Relaxed structures: F-43m AlP(111)A on P63mc ZnS(0001)B [4H polytype]

4 cells of AlP(111)A on 4 of ZnS(0001)B, with [1-10] along [11-20]; the film is strained by −1.8% and −1.8% in the plane and +1.0% along its normal. The learned potential PET-MAD placed the film on the substrate, for up to three pairs of terminations. DFT then relaxed up to 6 Å on each side of the interface, with the rest of the substrate held and the rest of the film rigid, and the same atoms of each slab alone.

The strained slab of F-43m AlP(111)A alone (28 Al and 28 P atoms), relaxed in r2SCAN+rVV10:
56
Lattice="7.5918 0 0 3.7959 6.5747 0 0 0 35.84" pbc="T T F"
P 7.601 4.37 6.984
Al 7.601 2.587 8.674
Al 6.056 5.262 8.673
Al 9.145 5.262 8.674
Al 3.804 2.179 9.147
P 1.827 1.036 9.323
P 5.782 1.037 9.323
P 3.804 4.463 9.323
P 7.6 4.37 10.16
Al 1.88 1.069 11.796
Al 5.729 1.068 11.796
Al 3.804 4.401 11.796
Al 7.599 4.371 12.379
P 3.805 6.562 12.697
P 3.804 0.082 12.768
P 1.987 3.228 12.769
P 5.62 3.228 12.768
Al 1.908 3.274 15.118
Al 5.704 3.274 15.118
Al 3.806 6.561 15.118
Al 7.602 6.561 15.118
P 3.806 2.178 15.937
P 7.601 2.178 15.937
P 5.704 5.466 15.937
P 9.499 5.466 15.937
Al 3.806 2.178 18.302
Al 7.601 2.178 18.302
Al 5.704 5.466 18.302
Al 9.499 5.466 18.302
P 1.908 1.083 19.122
P 5.703 1.083 19.122
P 3.806 4.37 19.122
P 7.601 4.37 19.122
Al 1.908 1.082 21.487
Al 5.704 1.082 21.487
Al 3.806 4.37 21.487
Al 7.602 4.37 21.487
P 1.908 3.274 22.306
P 5.704 3.274 22.306
P 3.806 6.561 22.306
P 7.601 6.561 22.306
Al 1.916 3.257 24.674
Al 5.681 3.257 24.674
Al 3.8 6.554 24.673
Al 7.597 6.571 24.674
P 3.798 2.17 25.47
P 7.595 2.194 25.494
P 5.718 5.445 25.493
P 9.474 5.445 25.495
Al 7.589 1.734 27.814
Al 3.795 2.165 27.843
Al 5.314 5.674 27.813
Al 9.871 5.674 27.816
P 1.939 1.099 28.841
P 5.648 1.097 28.843
P 3.796 4.306 28.84

The interface (28 Al, 28 P, 32 S and 32 Zn atoms), relaxed in r2SCAN+rVV10:
120
Lattice="7.5918 0 0 3.7959 6.5747 0 0 0 60.48" pbc="T T F"
S 8.292 1.812 6.835
Zn 0.201 0.31 8.433
Zn 1.761 2.979 8.44
Zn 5.593 3.351 9.178
S 3.635 4.479 9.209
Zn 7.631 6.555 9.437
S 5.772 1.107 9.536
S 7.627 4.316 9.537
S 1.959 1.063 9.816
Zn 3.725 4.423 11.633
Zn 5.73 1.121 11.894
Zn 7.59 4.345 11.894
Zn 1.909 1.091 12.071
S 5.621 3.332 12.602
S 1.921 3.321 12.664
S 3.78 6.538 12.665
S 7.642 6.55 12.689
Zn 0 0 14.983
Zn 3.796 0 14.983
Zn 1.898 3.287 14.983
Zn 5.694 3.287 14.983
S 3.796 2.192 15.762
S 7.592 2.192 15.762
S 5.694 5.479 15.762
S 9.49 5.479 15.762
Zn 3.796 2.192 18.093
Zn 7.592 2.192 18.093
Zn 5.694 5.479 18.093
Zn 9.49 5.479 18.093
S 0 0 18.872
S 3.796 0 18.872
S 1.898 3.287 18.872
S 5.694 3.287 18.872
Zn 0 0 21.195
Zn 3.796 0 21.195
Zn 1.898 3.287 21.195
Zn 5.694 3.287 21.195
S 1.898 1.096 21.975
S 5.694 1.096 21.975
S 3.796 4.383 21.975
S 7.592 4.383 21.975
Zn 1.898 1.096 24.305
Zn 5.694 1.096 24.305
Zn 3.796 4.383 24.305
Zn 7.592 4.383 24.305
S 0 0 25.084
S 3.796 0 25.084
S 1.898 3.287 25.084
S 5.694 3.287 25.084
Zn 5.699 3.287 27.404
Zn 9.487 3.287 27.404
Zn 3.798 6.572 27.419
Zn 7.593 6.567 27.404
S 3.797 2.189 28.197
S 7.593 2.2 28.176
S 5.705 5.47 28.176
S 9.482 5.47 28.176
Zn 7.594 2.111 30.507
Zn 3.798 2.186 30.513
Zn 5.63 5.512 30.507
Zn 9.557 5.512 30.507
S 5.706 3.288 31.293
S 9.481 3.288 31.293
P 3.798 6.57 31.298
S 7.593 6.557 31.293
Al 3.796 0.002 33.584
Al 1.906 3.275 33.584
Al 5.686 3.275 33.584
Al 3.796 6.567 33.578
P 1.901 1.09 34.406
P 5.691 1.09 34.406
P 3.796 4.371 34.406
P 7.592 4.375 34.374
Al 1.903 1.09 36.768
Al 5.686 1.09 36.768
Al 3.794 4.367 36.768
Al 7.59 4.373 36.755
P 3.794 2.182 37.6
P 7.59 2.183 37.584
P 5.693 5.469 37.584
P 9.487 5.469 37.584
Al 3.793 2.182 39.955
Al 7.589 2.182 39.955
Al 5.691 5.47 39.955
Al 9.487 5.47 39.955
P 1.895 3.278 40.775
P 5.691 3.278 40.775
P 3.793 6.565 40.775
P 7.589 6.565 40.775
Al 1.895 3.278 43.14
Al 5.691 3.278 43.14
Al 3.793 6.565 43.14
Al 7.589 6.565 43.14
P 1.895 1.086 43.959
P 5.691 1.086 43.959
P 3.793 4.374 43.959
P 7.589 4.374 43.959
Al 1.895 1.086 46.324
Al 5.691 1.086 46.324
Al 3.793 4.374 46.324
Al 7.589 4.374 46.324
P 3.793 2.182 47.144
P 7.589 2.182 47.144
P 5.691 5.469 47.144
P 9.487 5.469 47.144
Al 3.771 2.2 49.511
Al 7.597 2.199 49.512
Al 5.685 5.477 49.51
Al 9.482 5.46 49.512
P 3.808 0.011 50.331
P 7.563 0.011 50.332
P 5.684 3.262 50.332
P 9.479 3.286 50.308
Al 9.476 3.291 52.68
Al 5.678 3.722 52.651
Al 4.164 6.357 52.654
Al 7.2 6.357 52.651
P 1.885 1.15 53.678
P 3.737 4.359 53.681
P 7.621 4.357 53.678

The interface (28 Al, 28 P, 32 S and 32 Zn atoms), relaxed in r2SCAN+rVV10:
120
Lattice="7.5918 0 0 3.7959 6.5747 0 0 0 60.48" pbc="T T F"
S 5.688 1.098 6.771
Zn 4.025 2.058 8.214
Zn 7.359 2.056 8.213
Zn 9.49 5.75 8.196
S 9.487 3.288 8.689
Zn 5.692 5.486 9.093
S 5.693 3.295 9.313
S 7.593 6.573 9.316
S 11.386 6.574 9.317
Zn 9.486 3.29 11.124
Zn 5.693 3.307 11.62
Zn 3.807 6.571 11.622
Zn 7.577 6.571 11.62
S 5.691 1.1 12.32
S 1.897 1.178 12.258
S 3.726 4.347 12.257
S 7.657 4.348 12.258
Zn 1.898 1.096 14.602
Zn 5.694 1.096 14.602
Zn 3.796 4.383 14.602
Zn 7.592 4.383 14.602
S 0 0 15.381
S 3.796 0 15.381
S 1.898 3.287 15.381
S 5.694 3.287 15.381
Zn 0 0 17.704
Zn 3.796 0 17.704
Zn 1.898 3.287 17.704
Zn 5.694 3.287 17.704
S 3.796 2.192 18.484
S 7.592 2.192 18.484
S 5.694 5.479 18.484
S 9.49 5.479 18.484
Zn 3.796 2.192 20.815
Zn 7.592 2.192 20.815
Zn 5.694 5.479 20.815
Zn 9.49 5.479 20.815
S 0 0 21.594
S 3.796 0 21.594
S 1.898 3.287 21.594
S 5.694 3.287 21.594
Zn 0 0 23.917
Zn 3.796 0 23.917
Zn 1.898 3.287 23.917
Zn 5.694 3.287 23.917
S 1.898 1.096 24.696
S 5.694 1.096 24.696
S 3.796 4.383 24.696
S 7.592 4.383 24.696
Zn 1.864 1.06 27.038
Zn 5.729 1.063 27.018
Zn 7.575 4.347 27.023
Zn 3.809 4.388 27.019
S 1.906 3.285 27.778
S 5.688 3.254 27.759
S 7.609 6.545 27.761
S 3.777 6.533 27.903
Zn 3.612 0.199 30.024
Zn 2.036 3.018 30.054
Zn 5.682 3.201 30.08
Zn 11.113 6.336 30.282
S 7.641 2.169 30.798
S 5.767 5.413 30.802
S 3.864 2.17 31.024
Al 10.086 5.716 32.506
Al 7.589 2.358 33.127
Al 5.928 5.243 33.131
P 0.423 0.142 33.795
P 5.492 3.069 33.785
P 9.245 3.921 33.798
P 8.112 5.885 33.8
Al 5.906 3.297 36.061
Al 2.134 3.405 36.125
Al 7.91 6.547 36.128
Al 0.274 0.046 36.152
P 2.21 1.161 36.871
P 5.963 1.127 36.957
P 4.056 4.431 36.958
P 7.79 4.381 36.988
Al 2.154 1.131 39.313
Al 5.95 1.131 39.313
Al 4.052 4.418 39.313
Al 7.848 4.418 39.313
P 4.052 2.227 40.133
P 7.848 2.227 40.133
P 5.95 5.514 40.133
P 9.746 5.514 40.133
Al 4.052 2.227 42.498
Al 7.848 2.227 42.498
Al 5.95 5.514 42.498
Al 9.746 5.514 42.498
P 0.256 0.035 43.317
P 4.052 0.035 43.317
P 2.154 3.322 43.317
P 5.95 3.322 43.317
Al 0.256 0.035 45.682
Al 4.052 0.035 45.682
Al 2.154 3.322 45.682
Al 5.95 3.322 45.682
P 2.154 1.131 46.502
P 5.95 1.131 46.502
P 4.052 4.418 46.502
P 7.848 4.418 46.502
Al 2.154 1.131 48.867
Al 5.95 1.131 48.867
Al 4.052 4.418 48.867
Al 7.848 4.418 48.867
P 4.052 2.221 49.627
P 5.954 5.516 49.625
P 9.741 5.517 49.626
P 7.848 2.227 49.836
Al 4.046 2.072 51.963
Al 6.087 5.603 51.96
Al 9.6 5.604 51.962
Al 7.843 2.24 52.299
P 2.232 3.38 52.866
P 5.859 3.379 52.866
P 4.049 6.525 52.862
P 4.046 0.042 53.044
Al 4.045 4.429 53.78

The strained slab of F-43m AlP(111)A alone (28 Al and 28 P atoms), relaxed in r2SCAN+rVV10:
56
Lattice="7.5918 0 0 3.7959 6.5747 0 0 0 33.6" pbc="T T F"
Al 7.829 2.336 6.728
Al 6.075 5.375 6.728
Al 9.585 5.375 6.728
P 4.034 0.238 6.787
P 2.36 3.137 6.787
P 5.707 3.137 6.787
P 4.034 6.554 6.852
Al 2.145 3.26 9.162
Al 5.921 3.26 9.161
Al 7.829 6.565 9.162
Al 4.034 6.554 9.272
P 2.146 1.08 10.043
P 5.921 1.08 10.042
P 4.033 4.35 10.042
P 7.829 4.362 10.027
Al 2.133 1.074 12.402
Al 5.929 1.074 12.402
Al 4.031 4.361 12.402
Al 7.826 4.361 12.402
P 4.031 2.169 13.222
P 7.827 2.169 13.222
P 5.928 5.457 13.222
P 9.724 5.457 13.222
Al 4.031 2.169 15.587
Al 7.827 2.169 15.587
Al 5.929 5.457 15.587
Al 9.725 5.457 15.587
P 2.133 3.265 16.407
P 5.928 3.265 16.407
P 4.031 6.552 16.407
P 7.827 6.552 16.407
Al 2.133 3.265 18.772
Al 5.929 3.265 18.772
Al 4.031 6.553 18.772
Al 7.826 6.553 18.772
P 2.133 1.073 19.591
P 5.928 1.073 19.591
P 4.031 4.361 19.591
P 7.826 4.361 19.591
Al 2.133 1.074 21.956
Al 5.929 1.074 21.956
Al 4.031 4.361 21.956
Al 7.826 4.361 21.956
P 4.03 2.164 22.716
P 5.933 5.459 22.714
P 9.719 5.46 22.715
P 7.826 2.169 22.925
Al 6.065 5.546 25.049
Al 4.025 2.015 25.053
Al 9.578 5.547 25.051
Al 7.821 2.183 25.389
P 2.211 3.323 25.956
P 5.837 3.321 25.956
P 4.027 6.468 25.951
P 7.82 6.56 26.134
Al 4.024 4.372 26.87
